Relaxed structures from a DFT study of these cases:
- solid Gd(C11H20NO2)3 (C11H20NO2 has SMILES COCCN=C(C)C=C([O-])C(C)(C)C); molecular crystal, 4 formula units per primitive cell
- gaseous Gd(C11H20NO2)3 (C11H20NO2 has SMILES COCCN=C(C)C=C([O-])C(C)(C)C); 4 formula units per primitive cell

They can include metastable forms, forms that only their symmetry keeps from distorting, and reference structures, such as a clean host or a free molecule. Many lattices were held, and may come from another functional.

The crystal (Gd(C11H20NO2)3), relaxed in rev-vdW-DF2 with the lattice free:
{"group": "P2_1/c", "cell": {"a": 10.544, "b": 24.972, "c": 13.956, "beta": 101.41}, "sites": [["C", "4e", 0.0012, 0.5637, 0.9686], ["C", "4e", 0.0335, 0.5199, 0.7335], ["C", "4e", 0.0748, 0.2243, 0.5163], ["C", "4e", 0.0769, 0.5534, 0.6553], ["C", "4e", 0.1067, 0.0785, 0.4785], ["C", "4e", 0.1099, 0.6433, 0.6108], ["C", "4e", 0.1547, 0.1291, 0.3482], ["C", "4e", 0.1568, 0.7106, 0.8455], ["C", "4e", 0.1621, 0.6298, 0.9574], ["C", "4e", 0.1673, 0.7126, 0.2279], ["C", "4e", 0.1695, 0.5567, 0.2922], ["C", "4e", 0.1877, 0.0005, 0.7601], ["C", "4e", 0.209, 0.0963, 0.102], ["C", "4e", 0.2156, 0.676, 0.9192], ["C", "4e", 0.2205, 0.6975, 0.4084], ["C", "4e", 0.2294, 0.7378, 0.3262], ["C", "4e", 0.2464, 0.2446, 0.2234], ["C", "4e", 0.2465, 0.606, 0.0486], ["C", "4e", 0.2749, 0.2316, 0.6292], ["C", "4e", 0.2894, 0.1323, 0.9582], ["C", "4e", 0.3117, 0.0115, 0.7373], ["C", "4e", 0.3205, 0.0935, 0.0457], ["C", "4e", 0.3277, 0.0365, 0.0047], ["C", "4e", 0.3534, 0.2139, 0.8724], ["C", "4e", 0.3537, 0.0597, 0.7045], ["C", "4e", 0.372, 0.7495, 0.3245], ["C", "4e", 0.3741, 0.1734, 0.9464], ["C", "4e", 0.4334, 0.6038, 0.7447], ["C", "4e", 0.4375, 0.5132, 0.8226], ["C", "4e", 0.4477, 0.1062, 0.1163], ["C", "4e", 0.452, 0.2409, 0.389], ["C", "4e", 0.4707, 0.0918, 0.5766], ["C", "4e", 0.4881, 0.0659, 0.6786], ["Gd", "4e", 0.1064, 0.1367, 0.7354], ["H", "4e", 0.0009, 0.1949, 0.4852], ["H", "4e", 0.0084, 0.5491, 0.5845], ["H", "4e", 0.03, 0.2434, 0.0524], ["H", "4e", 0.0364, 0.6389, 0.543], ["H", "4e", 0.0406, 0.0343, 0.5879], ["H", "4e", 0.0407, 0.0227, 0.2141], ["H", "4e", 0.0628, 0.7065, 0.2218], ["H", "4e", 0.0783, 0.5431, 0.0204], ["H", "4e", 0.0952, 0.5778, 0.2388], ["H", "4e", 0.1034, 0.5265, 0.8032], ["H", "4e", 0.1081, 0.6844, 0.6382], ["H", "4e", 0.1088, 0.1484, 0.2794], ["H", "4e", 0.1166, 0.0851, 0.0544], ["H", "4e", 0.119, 0.6859, 0.4061], ["H", "4e", 0.1191, 0.2418, 0.4579], ["H", "4e", 0.1391, 0.5577, 0.3635], ["H", "4e", 0.1459, 0.2294, 0.2082], ["H", "4e", 0.1533, 0.0414, 0.4579], ["H", "4e", 0.1749, 0.5415, 0.646], ["H", "4e", 0.181, 0.1026, 0.5266], ["H", "4e", 0.1812, 0.7376, 0.1657], ["H", "4e", 0.1936, 0.605, 0.109], ["H", "4e", 0.1989, 0.137, 0.13], ["H", "4e", 0.2069, 0.6337, 0.5969], ["H", "4e", 0.2126, 0.6735, 0.2202], ["H", "4e", 0.2134, 0.1589, 0.3966], ["H", "4e", 0.2198, 0.0967, 0.3323], ["H", "4e", 0.2277, 0.0686, 0.1648], ["H", "4e", 0.2357, 0.026, 0.9562], ["H", "4e", 0.2591, 0.7147, 0.4811], ["H", "4e", 0.2606, 0.5789, 0.2999], ["H", "4e", 0.2755, 0.6608, 0.3997], ["H", "4e", 0.2755, 0.5644, 0.0366], ["H", "4e", 0.2876, 0.2369, 0.0761], ["H", "4e", 0.3107, 0.21, 0.2459], ["H", "4e", 0.3125, 0.6868, 0.9575], ["H", "4e", 0.335, 0.6297, 0.0716], ["H", "4e", 0.3394, 0.6134, 0.764], ["H", "4e", 0.3452, 0.5211, 0.8463], ["H", "4e", 0.3482, 0.0072, 0.065], ["H", "4e", 0.3632, 0.2069, 0.6458], ["H", "4e", 0.3782, 0.5223, 0.2448], ["H", "4e", 0.3799, 0.7199, 0.769], ["H", "4e", 0.4048, 0.0335, 0.9619], ["H", "4e", 0.4085, 0.2036, 0.4104], ["H", "4e", 0.4137, 0.0052, 0.2495], ["H", "4e", 0.4147, 0.1291, 0.5737], ["H", "4e", 0.4163, 0.5852, 0.6715], ["H", "4e", 0.419, 0.7125, 0.306], ["H", "4e", 0.4192, 0.0645, 0.5197], ["H", "4e", 0.427, 0.7361, 0.895], ["H", "4e", 0.4339, 0.6009, 0.94], ["H", "4e", 0.4464, 0.1466, 0.1478], ["H", "4e", 0.4626, 0.1774, 0.0011], ["H", "4e", 0.4629, 0.0774, 0.1772], ["H", "4e", 0.4667, 0.7485, 0.552], ["H", "4e", 0.4687, 0.6033, 0.42], ["H", "4e", 0.4872, 0.6412, 0.7406], ["H", "4e", 0.4915, 0.2319, 0.3236], ["H", "4e", 0.4924, 0.0162, 0.3737], ["N", "4e", 0.0478, 0.6093, 0.9195], ["N", "4e", 0.0945, 0.0364, 0.7529], ["N", "4e", 0.2563, 0.2132, 0.7967], ["O", "4e", 0.0413, 0.7046, 0.7946], ["O", "4e", 0.0545, 0.1083, 0.3919], ["O", "4e", 0.0797, 0.6086, 0.6852], ["O", "4e", 0.1713, 0.1962, 0.5855], ["O", "4e", 0.1799, 0.1239, 0.8997], ["O", "4e", 0.2857, 0.1031, 0.6945]]}

A free molecule (33 C, 1 Gd, 60 H, 3 N and 6 O atoms), relaxed in rev-vdW-DF2:
103
pbc="F F F"
H -4.714 0.566 -1.713
H 4.175 2.207 0.597
H 1.881 -2.598 3.292
H -2.535 -4.698 -3.603
H -1.571 -5.594 -2.378
H -0.862 -4.166 -3.204
H -4.512 -2.666 -1.082
H -5.549 -1.216 -0.966
H -4.849 -1.937 0.501
H 4.314 0.836 -2.447
H 3.842 2.53 -2.691
H 4.944 2.1 -1.366
H -0.286 -0.751 5.071
H 0.582 -2.298 4.943
H -1.155 -2.218 4.575
H -1.118 -0.037 -3.793
H -0.79 -1.777 -4.135
H -1.918 -1.311 -2.81
H -2.729 3.59 1.316
H -1.655 3.257 -0.095
H -0.93 3.585 1.515
H -4.677 4.154 -2.708
H -3.949 3.769 -1.127
H -5.217 2.719 -1.8
H -1.305 2.875 -3.696
H -1.626 3.883 -2.275
H -2.461 4.231 -3.812
H -3.102 1.29 -4.598
H -4.17 2.71 -4.748
H -4.721 1.264 -3.86
H 2.14 4.586 2.39
H 2.104 4.16 4.125
H 0.785 3.627 3.045
H 1.151 1.209 3.761
H 2.456 1.756 4.862
H 2.764 0.473 3.654
H 4.484 3.568 2.291
H 4.359 3.083 3.997
H 4.739 1.862 2.761
H 2.157 -3.399 -1.077
H 1.949 -4.641 0.186
H 3.541 -4.428 -0.593
H 4.343 -1.103 0.996
H 3.589 -1.318 -0.598
H 4.948 -2.377 -0.105
H 4.611 -4.122 1.657
H 4.039 -2.889 2.802
H 3.045 -4.338 2.472
H -1.232 -4.466 -0.216
H -0.51 -3.088 -1.118
H -1.389 -2.491 1.12
H -3.026 -2.982 0.64
H 2.394 1.128 -3.459
H 0.65 1.352 -3.198
H -2.71 -0.519 2.276
H -2.018 -0.278 3.898
H 1.338 -0.983 -4.036
H 2.102 -1.232 -2.426
H -2.87 1.838 3.023
H -1.072 1.922 3.162
O -2.366 -3.742 -1.812
O -1.498 1.338 -1.582
O 0.972 1.715 1.288
O 1.193 -1.49 0.245
C -3.678 0.409 -1.413
C 3.15 1.919 0.382
C 1.32 -2.038 2.548
C -3.433 -0.82 -0.72
C 2.88 1.581 -0.979
C 0.139 -1.389 3.03
C -2.76 1.358 -1.856
C 2.225 2.004 1.417
C 1.779 -2.08 1.236
N -2.245 -1.194 -0.278
N 1.713 1.14 -1.408
N -0.618 -0.609 2.286
O 0.066 -1.051 -2.381
O -1.818 1.716 1.235
C -1.799 -4.593 -2.795
C -4.657 -1.708 -0.56
C 4.059 1.771 -1.922
C -0.198 -1.679 4.484
C -1.001 -1.037 -3.342
C -1.781 3.128 0.985
C -4.339 3.33 -2.058
C -2.093 3.424 -3.159
C -3.85 1.902 -4.069
C 1.869 3.797 3.111
C 2.227 1.418 3.838
C 4.143 2.766 2.965
C 2.648 -3.895 -0.227
C 4.044 -1.854 0.247
C 3.716 -3.592 2.018
C -1.457 -3.507 -0.73
C -2.085 -2.544 0.267
C 1.547 0.825 -2.823
C -1.859 -0.072 2.827
C 1.325 -0.676 -2.974
C -1.915 1.432 2.638
C -3.258 2.502 -2.778
C 2.641 2.496 2.819
C 3.046 -2.865 0.848
Gd -0.197 0.257 -0.042

A free molecule (33 C, 1 Gd, 60 H, 3 N and 6 O atoms), relaxed in rev-vdW-DF2:
103
pbc="F F F"
H -4.762 0.639 -1.622
H 4.204 2.171 0.454
H 1.911 -2.587 3.279
H -1.016 -4.263 -3.041
H -2.706 -4.774 -3.393
H -1.744 -5.636 -2.141
H -4.601 -2.577 -0.938
H -5.611 -1.107 -0.845
H -4.908 -1.806 0.631
H 4.223 0.747 -2.569
H 3.773 2.445 -2.827
H 4.91 2.018 -1.53
H -0.205 -0.713 5.101
H 0.655 -2.263 4.96
H -1.088 -2.18 4.626
H -1.22 -0.174 -3.766
H -0.896 -1.929 -4.019
H -1.997 -1.392 -2.7
H -2.638 3.653 1.35
H -1.511 3.302 -0.01
H -0.851 3.611 1.63
H -2.881 4.64 -3.116
H -1.581 3.804 -2.223
H -3.125 4.201 -1.408
H -3.057 1.215 -4.561
H -1.566 2.113 -4.144
H -2.932 2.959 -4.919
H -5.232 1.756 -3.37
H -5.004 3.501 -3.608
H -5.245 2.86 -1.965
H 2.261 4.574 2.311
H 2.294 4.157 4.047
H 0.924 3.634 3.027
H 1.283 1.213 3.724
H 2.628 1.75 4.781
H 2.884 0.459 3.567
H 4.591 3.528 2.135
H 4.523 3.046 3.844
H 4.841 1.819 2.596
H 1.869 -4.636 0.173
H 3.442 -4.444 -0.65
H 2.06 -3.395 -1.094
H 4.342 -1.138 0.921
H 3.544 -1.338 -0.654
H 4.896 -2.421 -0.196
H 4.052 -2.918 2.734
H 3.024 -4.348 2.431
H 4.573 -4.162 1.575
H -1.34 -4.421 -0.045
H -0.614 -3.087 -1.009
H -1.457 -2.41 1.224
H -3.108 -2.882 0.772
H 2.274 1.065 -3.527
H 0.538 1.282 -3.211
H -2.681 -0.463 2.352
H -1.958 -0.239 3.962
H 1.217 -1.067 -4.021
H 2.032 -1.275 -2.431
H -2.798 1.895 3.103
H -0.998 1.951 3.225
O -2.49 -3.743 -1.649
O -1.532 1.373 -1.571
O 1.023 1.713 1.262
O 1.166 -1.471 0.249
C -3.723 0.478 -1.346
C 3.169 1.893 0.277
C 1.34 -2.022 2.547
C -3.485 -0.743 -0.63
C 2.85 1.542 -1.069
C 0.177 -1.359 3.053
C -2.801 1.403 -1.828
C 2.283 1.99 1.344
C 1.767 -2.07 1.225
N -2.3 -1.134 -0.2
N 1.662 1.116 -1.455
N -0.59 -0.577 2.323
O -0.004 -1.104 -2.327
O -1.763 1.761 1.305
C -1.956 -4.65 -2.6
C -4.723 -1.605 -0.437
C 4.001 1.695 -2.052
C -0.131 -1.643 4.515
C -1.093 -1.145 -3.265
C -1.687 3.173 1.061
C -2.67 3.87 -2.356
C -2.664 2.176 -4.192
C -4.771 2.658 -2.938
C 2.012 3.792 3.046
C 2.363 1.41 3.766
C 4.265 2.73 2.821
C 2.567 -3.899 -0.259
C 4.01 -1.883 0.179
C 3.696 -3.615 1.959
C -1.562 -3.479 -0.592
C -2.162 -2.474 0.38
C 1.451 0.769 -2.856
C -1.815 -0.029 2.889
C 1.234 -0.737 -2.967
C -1.853 1.475 2.708
C -3.249 2.518 -2.807
C 2.755 2.48 2.729
C 3.01 -2.876 0.805
Gd -0.219 0.281 -0.028
